Relaxed structures: amorphous Si19In17Se64

A learned potential made each cell by melting and quenching, and DFT then relaxed it at 0 K.

A cell of the glass, with its volume free (In16Se63Si19), relaxed in r2SCAN+rVV10:
98
Lattice="14.3187 0 0 0 14.3187 0 0 0 14.3187" pbc="T T T"
Se 8.656 3.099 0.024
Se 0.275 5.6 0.383
Se 10.27 7.073 0.415
Se 14.181 13.878 0.377
Se 6.016 6.258 0.975
In 11.793 5.145 1.11
Si 3.185 11.601 1.066
Se 8.676 14.159 1.098
Si 1.049 7.629 1.281
In 6.101 0.111 1.412
Se 4.206 9.577 1.451
Se 5.025 2.411 1.664
Se 13.356 8.639 1.655
Se 11.539 2.562 1.796
Se 9.275 10.663 2.008
In 8.302 7.077 2.055
Si 0.741 5.082 2.621
Se 1.564 3.03 2.66
Si 8.332 12.747 2.794
Se 12.838 12.007 3.04
Se 2.586 12.662 2.955
Se 2.215 6.775 3.054
Se 7.791 9.34 3.307
Se 6.157 12.63 3.319
Si 13.337 9.833 3.608
Si 10.821 11.261 3.736
Se 13.079 5.419 3.756
Si 5.523 2.627 3.896
In 12.735 2.802 4.121
Se 9.272 5.573 4.094
Se 7.704 2.118 4.394
Se 5.515 4.867 4.424
In 2.755 10.505 4.427
Se 11.356 9.268 4.659
Se 9.655 12.952 4.674
Se 4.828 9.051 5.008
Si 7.624 4.286 5.125
Se 0.534 9.426 5.169
Se 4.258 1.401 5.336
In 2.118 2.808 5.259
Se 14.315 1.09 5.379
Se 10.953 2.218 5.924
In 9.559 6.612 6.639
Se 1.102 4.666 6.692
Si 5.059 10.302 6.883
Se 6.788 11.754 6.919
Si 12.716 1.37 7.067
Se 3.082 11.562 7.061
Se 8.122 4.536 7.297
Se 11.945 6.846 7.509
Se 7.757 8.174 7.744
Se 10.215 11.097 7.697
Se 12.705 13.671 8.038
Se 4.191 5.606 8.115
Si 8.167 10.376 8.159
Se 1.216 8.208 8.52
Si 2.348 4.419 8.599
In 11.23 8.967 8.713
Si 2.754 9.88 8.685
Se 4.843 9.069 8.786
Se 8.957 0.064 8.914
Se 6.089 2.359 8.94
Se 12.636 2.881 8.878
Se 2.631 2.086 8.966
In 11.285 0.712 9.804
Se 13.028 10.661 9.784
In 5.528 4.77 10.099
Si 7.794 1.486 10.198
Se 1.129 5.145 10.335
Si 0.492 9.373 10.343
Se 7.458 10.93 10.304
In 0.474 2.561 10.438
Se 9.113 3.378 10.552
Se 2.193 10.86 10.629
Se 0.382 14.13 10.864
In 4.549 1.579 11.059
Se 10.064 8.204 11.066
Se 7.259 6.198 11.429
Si 8.872 10.06 11.844
Se 6.787 0.492 11.972
In 12.064 9.644 12.111
Se 14.197 8.177 12.199
Se 4.328 3.88 12.349
Se 3.053 13.747 12.291
Se 10.902 0.75 12.477
Se 3.371 7.729 12.52
Si 10.048 2.939 12.561
Se 11.926 4.218 12.728
Se 10.427 11.47 12.806
Si 1.009 0.321 12.962
Se 1.053 2.593 13.146
In 5.908 7.803 13.075
In 6.697 4.468 13.436
Se 7.535 9.703 13.649
In 12.906 1.846 13.985
Se 1.486 10.91 14.031
Se 4.676 12.835 14.015
Si 2.558 8.874 14.275

A cell of the glass, with its volume free (In18Se65Si19), relaxed in r2SCAN+rVV10:
102
Lattice="14.3456 0 0 0 14.3456 0 0 0 14.3456" pbc="T T T"
Se 1.498 12.75 0.041
Se 8.614 1.724 0.501
Se 3.96 1.913 0.764
Si 4.805 4.013 0.894
In 12.224 10.861 0.914
Se 3.038 5.397 0.998
Si 13.988 7.196 1.119
Se 11.726 7.985 1.181
In 8.814 4.126 1.545
Si 6.726 9.118 1.737
In 6.322 1.302 1.814
Se 1.021 8.8 1.897
Se 10.881 12.906 1.852
Si 12.245 4.273 2.106
In 3.401 7.657 2.109
Se 4.659 10.01 2.132
Se 8.572 10.362 2.074
Se 6.399 13.123 2.203
Se 12.887 2.089 2.257
Se 6.314 3.89 2.633
Se 6.914 7.011 2.587
Se 14.073 5.543 2.673
Se 13.319 10.705 3.344
Se 10.469 4.787 3.391
Si 11.968 12.515 3.793
Si 5.749 13.372 4.341
Si 12.345 1.455 4.416
Se 3.542 12.437 4.397
Se 10.175 0.822 4.506
Se 13.626 13.907 4.49
Se 5.448 1.21 4.739
Si 6.146 7.123 4.735
Se 3.803 7.178 4.733
In 8.723 10.444 4.683
In 4.119 9.879 4.962
Se 1.931 1.552 5.218
Se 10.408 8.061 5.16
Se 0.925 8.775 5.663
Se 6.591 9.15 5.698
In 12.67 9.435 5.746
Se 10.903 11.736 5.744
Se 7.257 5.462 5.766
Se 7.223 12.5 5.819
Se 12.814 2.955 6.071
In 2.221 13.602 6.474
Se 1.39 4.905 6.634
Si 0.705 2.714 6.704
In 9.743 14.096 6.941
In 5.765 1.41 7.363
Si 10.491 7.651 7.449
Se 8.276 1.993 7.521
Si 1.432 9.975 7.494
Se 0.343 11.984 7.49
Se 3.658 10.455 7.557
Se 10.42 5.407 7.769
Se 4.476 6.542 8.067
In 7.036 6.607 8.122
Se 12.34 8.615 8.262
Se 8.666 8.787 8.321
Se 4.096 13.871 8.354
Se 4.316 3.211 8.533
Se 11.497 0.931 8.838
Se 0.83 1.655 8.758
In 0.873 5.894 8.934
Se 8.433 12.637 8.899
Si 3.098 1.462 9.23
In 3.85 8.519 9.469
Se 1.181 8.616 9.469
Se 11.937 11.707 9.702
In 8.932 1.141 9.967
In 10.189 5.308 10.359
Se 13.392 4.792 10.454
Si 11.992 13.831 10.545
Se 7.563 5.968 10.624
Se 5.887 9.702 10.588
Si 9.818 12.017 10.58
In 8.525 8.391 11.002
Se 1.736 11.919 10.979
Se 6.666 0.86 11.141
Se 2.519 5.552 11.087
Se 3.168 0.918 11.411
Se 9.987 3.06 11.598
Se 13.741 0.21 11.815
Se 11.104 7.384 11.807
Se 10.234 13.774 12.032
Si 0.514 5.106 12.204
Se 8.984 10.652 12.162
In 3.24 3.248 12.416
Si 0.143 12.505 12.539
In 7.529 2.723 12.622
Si 5.204 9.997 12.75
Se 13.088 10.735 12.849
Si 2.83 11.573 12.949
Se 5.622 4.534 13.132
Se 3.078 9.275 13.103
Se 5.005 12.238 13.105
Se 0.185 7.134 13.244
Se 0.86 3.355 13.55
Se 6.699 8.64 13.817
Si 10.841 6.483 13.914
Se 11.889 4.443 14.161
Se 8.656 6.083 14.165

A cell of the glass, with its volume free (In16Se63Si19), relaxed in r2SCAN+rVV10:
98
Lattice="14.2029 0 0 0 14.2029 0 0 0 14.2029" pbc="T T T"
Se 4.074 0.894 0.472
Se 14.142 11.37 0.502
Se 10.101 0.973 0.807
In 2.482 9.813 0.811
Se 9.226 6.013 1.011
Si 7.35 7.262 1.48
Se 7.437 9.532 1.515
Se 4.067 4.343 1.573
In 4.349 12.548 1.614
In 12.287 1.83 1.778
Se 12.356 4.392 2.149
Si 4.727 2.252 2.255
Se 3.626 8.162 2.443
In 12.932 12.05 2.702
Se 10.205 12.108 2.802
Se 6.866 1.966 2.943
Se 2.227 11.808 3.042
Se 13.78 0.256 3.33
Si 9.173 6.016 3.3
In 9.227 9.62 3.358
Se 6.191 12.537 3.413
Se 0.481 6.646 3.508
Se 6.953 6.56 3.608
Se 3.638 1.282 3.992
Si 13.442 4.822 4.058
Se 10.645 7.604 4.072
Si 5.786 0.394 4.257
Se 9.444 3.941 4.289
In 3.374 9.857 4.323
Se 0.804 3.169 4.421
Se 3.853 5.659 4.794
Si 10.629 12.16 5.088
Se 12.769 11.229 5.209
Si 1.856 6.528 5.336
Se 8.92 10.862 5.876
Se 12.368 5.546 6.005
In 13.131 14.062 6.01
Se 10.511 14.172 6.042
Se 1.621 8.701 6.071
Si 10.23 4.848 6.207
Se 5.282 10.021 6.166
Se 6.467 0.297 6.406
Se 2.394 12.82 6.566
Si 1.037 3.276 6.691
Se 8.764 6.507 6.903
In 4.969 12.479 7.002
In 4.035 4.59 7.164
Se 1.151 5.516 7.332
Se 13.377 2.176 7.424
Se 2.883 2.31 7.53
In 3.518 9.009 7.941
Se 6.46 3.461 8.092
Se 10.083 3.528 8.06
Se 12.167 9.056 8.128
Se 4.919 6.776 8.209
In 9.79 10.055 8.331
Si 8.248 4.856 8.39
Se 13.472 12.869 8.428
Si 1.562 12.458 8.649
Se 7.504 8.891 8.723
Se 2.092 10.445 9.544
Se 5.708 12.18 9.713
In 0.053 1.037 9.809
Se 9.918 12.065 10.19
Si 6.484 10.078 10.315
Se 2.2 13.869 10.28
Si 12.399 8.761 10.358
Se 8.979 1.532 10.53
Se 0.669 3.474 10.59
Se 8.112 5.525 10.635
Se 13.633 6.873 10.646
In 5.642 6.644 10.724
In 6.751 3.172 10.823
Se 4.636 8.999 11.03
In 7.608 13.534 10.999
Se 5.18 1.106 11.211
Se 10.311 8.356 11.236
Se 13.299 10.617 11.344
Se 4.325 4.595 11.804
Si 9.682 10.453 11.825
Se 12.819 0.274 12.123
Se 11.483 4.201 12.398
Se 7.497 10.225 12.365
Si 13.685 3.709 12.467
In 10.598 1.768 12.615
Se 1.905 8.442 12.819
Si 0.081 7.195 12.858
Si 5.96 1.08 13.328
Si 12.634 10.17 13.476
Se 14.035 1.645 13.64
Se 4.061 11.35 13.641
Se 7.351 13.565 13.628
Se 0.689 5.166 13.744
Se 7.079 3.114 13.833
Se 10.586 11.154 13.795
Si 5.326 4.651 13.877
Se 5.89 6.86 13.927
Se 12.558 7.99 14.162

A cell of the glass, with its volume free (In18Se65Si19), relaxed in r2SCAN+rVV10:
102
Lattice="14.6048 0 0 0 14.6048 0 0 0 14.6048" pbc="T T T"
Se 11.986 0.766 0.343
Si 12.95 2.828 0.267
Se 0.606 2.975 0.428
Se 1.875 10.412 0.381
In 9.538 9.687 0.587
Se 3.78 1.204 0.702
Se 1.292 13.976 0.748
Si 5.938 1.99 0.843
Se 5.91 4.206 0.851
Se 11.899 4.331 1.786
Se 7.246 9.459 1.843
In 0.372 11.957 2
In 2.104 7.028 2.166
Se 14.226 8.074 2.205
Si 12.397 0.305 2.543
Si 4.264 0.144 2.647
Se 4.376 12.486 2.716
Se 12.413 12.581 2.753
Se 6.43 0.955 2.932
Se 10.729 9.567 2.98
Se 1.664 4.56 3.142
In 13.801 5.595 3.125
Se 14.264 1.308 3.295
Si 8.59 9.656 3.637
Se 10.602 0.685 3.889
In 10.343 3.301 3.941
Se 8.891 5.374 3.852
Se 3.035 0.959 4.369
Se 1.16 11.352 4.442
Se 2.818 7.972 4.516
Se 5.415 4.897 4.813
In 0.181 8.776 4.791
Se 8.127 11.641 4.89
In 5.117 2.338 5.009
In 5.319 12.35 5.11
In 13.478 12.328 5.234
Se 8.251 8.218 5.419
Si 7.562 4.564 5.541
In 1.826 5.737 5.529
In 13.094 1.667 5.576
Se 7.946 2.264 5.593
Se 13.793 6.376 5.658
Se 4.983 9.95 6.023
Se 12.409 10.098 6.153
Si 7.209 10.031 6.311
Se 0.852 2.922 6.391
Se 11.544 3.538 6.428
Se 6.409 13.859 6.924
Se 13.371 14.171 7.1
In 9.723 1.935 7.495
Se 8.009 5.285 7.644
Se 1.08 9.235 7.604
Se 2.895 13.41 7.553
Se 4.593 2.358 7.67
In 1.175 0.621 7.757
Se 9.93 14.003 7.969
Se 2.643 5.389 8.097
Si 13.565 9.915 8.136
Si 4.708 0.076 8.169
Se 7.901 10.435 8.427
Si 0.874 3.852 8.531
In 6.665 3.519 9.065
In 0.886 7.16 9.238
Se 13.829 5.181 9.314
Se 4.161 10.915 9.355
Se 12.552 8.401 9.533
Se 13.585 11.726 9.531
Se 5.676 7.566 9.743
Si 6.093 9.834 9.705
Se 1.074 2.074 9.901
Se 9.048 2.305 10.003
Si 9.496 14.595 10.109
Se 4.945 0.367 10.389
Se 9.151 6.944 10.825
Si 12.373 10.29 10.878
Se 10.163 10.567 10.958
Se 5.517 4.283 11.174
Se 7.959 13.346 11.23
Se 2.317 8.162 11.329
In 4.299 12.629 11.263
Si 7.158 7.803 11.461
Se 11.287 14.202 11.511
Se 6.901 10.053 11.829
Se 1.606 12.653 11.924
Se 2.174 4.507 12.123
Si 9.886 12.494 12.184
In 0.964 10.16 12.445
Se 12.754 3.484 12.66
Se 13.097 10.101 12.981
In 7.054 3.621 13.14
Si 9.178 6.436 13.084
Si 1.96 6.603 13.058
Si 0.187 4.325 13.243
Se 9.546 4.256 13.428
Se 6.986 7.01 13.577
Se 14.382 6.545 13.686
Se 4.731 12.43 13.824
Se 7.231 1.079 13.876
Si 2.499 12.495 14.085
Se 10.73 7.617 14.2
Se 9.86 12.209 14.407
Se 3.508 7.142 14.6

A cell of the glass, with its volume free (In16Se63Si19), relaxed in r2SCAN+rVV10:
98
Lattice="14.313 0 0 0 14.313 0 0 0 14.313" pbc="T T T"
Se 5.582 8.936 0
Se 5.561 3.266 0.113
In 1.672 4.304 0.131
Si 13.655 11.924 0.088
Se 7.164 14.226 0.191
In 10.664 9.692 0.252
Se 10.717 14.284 0.573
In 5.161 5.835 0.689
Se 2.644 6.667 0.691
In 12.249 6.159 0.858
Si 10.608 2.209 1.123
Se 1.118 10.972 1.086
Si 4.246 1.803 1.286
Se 11.91 11.552 1.593
Se 4.589 11.912 1.711
Si 8.789 0.104 1.769
Se 8.74 8.762 1.799
Se 12.689 2.841 1.937
Se 9.957 5.454 1.895
Si 6.157 13.483 2.086
Se 2.449 2.902 2.294
In 13.845 9.238 2.268
Se 9.054 2.146 2.77
Se 13.95 6.567 2.857
Se 5.221 0.961 3.175
Se 5.857 5.897 3.224
Se 8.043 12.848 3.248
Se 2.762 9.543 3.643
Si 4.589 10.97 3.8
In 3.963 4.303 4.096
Se 0.678 13.093 4.091
Se 6.362 9.653 4.22
Se 11.929 0.671 4.655
In 4.506 7.784 4.694
Se 13.133 9.69 4.758
Se 2.271 6.118 4.871
In 13.037 6.975 5.353
Se 10.379 7.214 5.406
In 1.105 10.846 5.389
Se 4.207 12.454 5.409
Se 8.021 4.181 5.471
Si 13.766 14.116 5.652
Se 12.764 4.208 5.943
Se 4.473 2.806 6.072
Se 9.163 12.084 6.329
In 10.264 4.596 6.744
In 10.615 14.151 6.765
Se 0.837 1.179 6.935
Si 6.602 3.133 6.864
In 2.345 6.625 7.443
Se 4.602 7.953 7.362
In 4.039 10.639 7.419
Se 7.034 0.956 7.464
Se 12.938 12.866 7.514
Si 10.147 7.88 7.594
Se 8.1 8.927 7.667
Se 14.148 7.361 7.84
Se 1.534 10.66 7.894
Si 9.43 10.73 8.126
Se 10.269 1.921 8.334
In 13.636 4.82 8.347
Se 11.45 9.632 8.321
Se 5.947 12.059 8.373
Si 13.908 0.359 8.647
Se 2.058 4.275 8.688
Se 6.448 4.086 8.923
Se 10.388 6.051 8.911
Si 6.158 1.839 9.413
Se 4.005 1.183 9.64
Si 12.181 1.651 9.566
Si 6.769 11.185 10.238
Se 8.998 11.747 10.154
Se 0.853 13.989 10.426
Se 12.825 3.603 10.487
Se 6.199 8.969 10.565
Si 2.208 4.978 10.893
Se 4.147 6.115 11.123
Se 11.468 0.19 11.202
Se 7.154 1.427 11.39
Se 0.456 6.262 11.635
Si 13.44 13.571 11.879
In 4.63 1.627 12.156
Se 2.166 3.061 12.184
Se 2.838 10.141 12.171
Se 13.078 11.33 12.235
Se 5.91 12.072 12.173
Si 5.08 9.966 12.283
In 2.51 7.634 12.493
Se 9.134 9.263 12.496
Se 10.768 6.21 12.581
Se 9.795 2.982 13.435
Se 7.377 6.129 13.444
Si 9.461 5.176 14.031
Se 14.117 14.138 13.991
Se 3.533 0.269 14.111
Si 7.814 8.382 14.109
Se 12.939 8.437 14.129
Se 13.352 3.884 14.209

A cell of the glass, with its volume free (In18Se65Si19), relaxed in r2SCAN+rVV10:
102
Lattice="14.4279 0 0 0 14.4279 0 0 0 14.4279" pbc="T T T"
Se 6.382 6.237 0.005
Se 3.993 0.116 0.123
Se 14.364 13.04 0.467
Si 12.458 5.103 0.738
In 7.812 11.413 0.846
Se 14.267 6.541 0.871
Se 8.722 8.761 1.099
Se 7.631 14.162 1.075
In 4.483 9.697 1.435
In 1.875 0.372 1.482
Si 1.38 11.542 1.507
Si 13.337 8.505 1.635
Se 11.333 0.349 1.675
In 12.281 12.3 2.016
Se 0.946 2.858 2.055
In 5.237 13.738 2.231
Se 11.548 4.092 2.552
Se 4.056 7.411 2.634
Se 0.484 9.792 2.739
Se 9.884 11.473 2.796
Se 6.012 11.269 2.867
In 12.914 1.907 2.973
Se 8.055 2.873 3.016
Se 11.793 7.855 3.108
Se 2.262 12.839 3.178
In 9.202 14.07 3.167
Se 4.597 1.126 4.009
Se 8.291 6.486 4.222
Si 0.962 3.145 4.409
Si 6.673 1.762 4.551
Si 3.269 8.107 4.632
Se 13.152 11.777 4.563
In 11.215 9.835 4.728
Si 8.223 4.268 4.817
Se 0.299 1.005 4.874
Se 1.08 7.55 5.037
Se 3.245 10.356 4.977
Se 13.725 4.535 5.107
Se 7.832 14.38 5.315
Se 2.766 4.073 5.434
Se 11.25 0.518 5.946
Se 6.458 3.503 6.044
Se 10.165 4.227 6.079
Si 1.09 5.554 6.082
Si 9.54 6.436 6.16
Si 11.773 12.777 6.176
Se 4.559 7.462 6.443
Se 9.986 11.444 6.475
Se 11.278 7.782 6.612
Se 6.725 10.613 6.592
Si 4.605 9.755 6.684
In 13.531 0.859 7.34
Se 7.936 6.68 7.802
Se 13.42 12.611 7.814
Se 0.41 5.652 8.254
Se 0.657 9.378 8.281
Se 6.128 13.856 8.394
Se 1.517 0.784 8.64
Se 3.875 10.762 8.59
Si 6.012 11.569 8.561
In 9.468 9.273 8.659
Se 12.606 2.849 8.824
Se 8.621 2.542 8.927
Si 1.382 7.446 9.341
In 9.061 5.062 9.434
Se 9.943 13.607 9.355
Se 3.672 7.19 9.676
Se 4.495 1.941 10.094
In 10.75 1.561 10.335
Si 14.141 9.692 10.338
In 12.291 12.628 10.266
Se 7.083 10.708 10.352
In 0.15 2.188 10.509
Se 11.859 9.959 10.481
Si 5.304 14.245 10.493
Se 11.29 5.593 10.623
In 1.861 13.518 10.59
Se 6.445 5.062 10.713
Se 1.784 4.238 11.025
In 7.257 2.617 11.181
In 8.504 12.656 11.264
Se 0.329 7.736 11.357
Se 4.114 12.575 11.353
Se 0.238 11.642 11.485
Se 12.705 0.383 11.718
Si 3.129 2.686 11.881
Se 8.722 7.991 11.936
Se 3.833 7.255 12.064
Se 6.867 0.161 12.165
Se 1.629 1.065 12.543
Si 11.005 4.544 12.614
Si 5.236 5.519 12.594
Se 9.61 2.71 12.66
Se 13.004 3.711 13.398
In 10.373 9.358 13.427
Se 9.792 11.966 13.396
Se 4.521 3.499 13.527
Se 5.953 9.975 13.598
Si 7.383 8.203 13.766
Se 10.573 6.076 14.276
Se 2.636 10.679 14.319
Se 12.722 9.973 14.414
